Relaxed crystal structures

In2GeSe2 (P-3m1), relaxed in r2SCAN+rVV10:
{"group": "P-3m1", "cell": {"a": 4.019, "c": 20.152}, "sites": [["In", "2d", "1/3", "2/3", 0.1504], ["In", "2c", 0, 0, 0.4309], ["Ge", "2d", "1/3", "2/3", 0.0204], ["Se", "2c", 0, 0, 0.2127], ["Se", "2d", "1/3", "2/3", 0.368]]}

ScGeSe3 (Cmc21), relaxed in r2SCAN+rVV10:
{"group": "Cmc2_1", "cell": {"a": 3.769, "b": 18.929, "c": 6.71}, "sites": [["Sc", "4a", 0, 0.1675, 0], ["Ge", "4a", 0, 0.3552, -0.0037], ["Se", "4a", 0, 0.0808, 0.328], ["Se", "4a", 0, 0.252, 0.6777], ["Se", "4a", 0, 0.4113, 0.3296]]}

ScGeSe3 (R-3), relaxed in r2SCAN+rVV10:
{"group": "R-3", "cell": {"a": 6.575, "c": 19.901}, "sites": [["Sc", "6c", 0, 0, 0.3338], ["Ge", "6c", 0, 0, 0.059], ["Se", "18f", -0.0011, 0.3497, 0.0865]]}

Ge2Se3 (P21/c), relaxed in r2SCAN+rVV10:
{"group": "P2_1/c", "cell": {"a": 7.889, "b": 10.535, "c": 7.227, "beta": 118.63}, "sites": [["Ge", "4e", 0.7121, 0.8002, 0.8889], ["Ge", "4e", 0.7556, 0.0114, 0.2958], ["Se", "4e", 0.7541, 0.0185, -0.0441], ["Se", "4e", 0.9917, 0.6782, 0.9472], ["Se", "4e", 0.512, 0.7997, 0.5109]]}

Ge2Se3 (P21/c), relaxed in r2SCAN+rVV10:
{"group": "P2_1/c", "cell": {"a": 6.779, "b": 11.607, "c": 7.088, "beta": 96.62}, "sites": [["Ge", "4e", 0.6752, 0.7707, 0.8314], ["Ge", "4e", 0.1268, 0.9682, 0.7908], ["Se", "4e", 0.7621, -0.0296, 0.8493], ["Se", "4e", 0.9651, 0.6613, 0.8544], ["Se", "4e", 0.4473, 0.7365, 0.0524]]}

GeAs2Se4 (R-3m), relaxed in r2SCAN+rVV10:
{"group": "R-3m", "cell": {"a": 3.82, "c": 37.696}, "sites": [["Ge", "3a", 0, 0, 0], ["As", "6c", 0, 0, 0.4239], ["Se", "6c", 0, 0, 0.1282], ["Se", "6c", 0, 0, 0.2896]]}
